Relaxed crystal structures

CuCrO4 (C2/c), relaxed in r2SCAN+U:
{"group": "C2/c", "cell": {"a": 8.603, "b": 4.654, "c": 8.681, "beta": 90.64}, "sites": [["Cu", "4d", 0.25, 0.75, 0], ["Cr", "4e", 0, 0.5216, 0.25], ["O", "8f", 0.857, 0.3169, 0.1871], ["O", "8f", 0.0618, 0.7268, 0.109]]}

CuCrO4 (P4/nmm), relaxed in r2SCAN+U:
{"group": "P4/nmm", "origin": 2, "cell": {"a": 6.408, "c": 4.614}, "sites": [["Cr", "2a", 0.75, 0.25, 0], ["Cu", "2c", 0.25, 0.25, 0.1953], ["O", "8i", 0.25, 0.5434, 0.2106]]}

AgCrO4 (C2/c), relaxed in r2SCAN+U:
{"group": "C2/c", "cell": {"a": 8.294, "b": 5.694, "c": 8.282, "beta": 94.75}, "sites": [["Ag", "4d", 0.25, 0.75, 0], ["Cr", "4e", 0, 0.5701, 0.25], ["O", "8f", 0.8367, 0.4065, 0.2166], ["O", "8f", 0.0221, 0.7338, 0.0886]]}

CsCr3O8 (P-3m1), relaxed in r2SCAN+U:
{"group": "P-3m1", "cell": {"a": 5.425, "c": 8.04}, "sites": [["Cs", "1b", 0, 0, 0.5], ["Cr", "1a", 0, 0, 0], ["Cr", "2d", "1/3", "2/3", 0.2074], ["O", "2d", "1/3", "2/3", 0.4066], ["O", "6i", 0.1665, 0.8335, 0.1431]]}

CoCrO4 (I-4), relaxed in r2SCAN+U:
{"group": "I-4", "cell": {"a": 5.448, "c": 8.106}, "sites": [["Co", "2a", 0, 0, 0], ["Cr", "2c", 0, 0.5, 0.25], ["O", "8g", 0.0966, 0.2728, 0.1338]]}

AgCr2O7 (Cmcm), relaxed in r2SCAN+U:
{"group": "Cmcm", "cell": {"a": 5.678, "b": 9.504, "c": 12.793}, "sites": [["Ag", "4a", 0, 0, 0], ["Cr", "8f", 0, 0.6228, 0.1259], ["O", "16h", 0.2661, 0.0243, 0.1141], ["O", "8f", 0, 0.7422, 0.0396], ["O", "4c", 0, 0.7009, 0.25]]}

Fe2Cr3O12 (R32), relaxed in r2SCAN+U:
{"group": "R32", "cell": {"a": 8.477, "c": 12.799}, "sites": [["Fe", "6c", 0, 0, 0.1905], ["Cr", "9d", 0.2763, 0, 0], ["O", "18f", 0.121, 0.9094, 0.0923], ["O", "18f", 0.4655, 0.1645, 0.0487]]}

CrNb2O6 (P42/mnm), relaxed in r2SCAN+U:
{"group": "P4_2/mnm", "cell": {"a": 4.702, "c": 9.089}, "sites": [["Cr", "2a", 0, 0, 0], ["Nb", "4e", 0, 0, 0.3388], ["O", "4f", 0.2943, 0.2943, 0], ["O", "8j", 0.3014, 0.3014, 0.3341]]}

CsCr3O8 (P-3m1), relaxed in HSE06:
{"group": "P-3m1", "cell": {"a": 5.409, "c": 8.251}, "sites": [["Cs", "1b", 0, 0, 0.5], ["Cr", "1a", 0, 0, 0], ["Cr", "2d", "1/3", "2/3", 0.2018], ["O", "2d", "1/3", "2/3", 0.394], ["O", "6i", 0.1676, 0.8324, 0.1398]]}
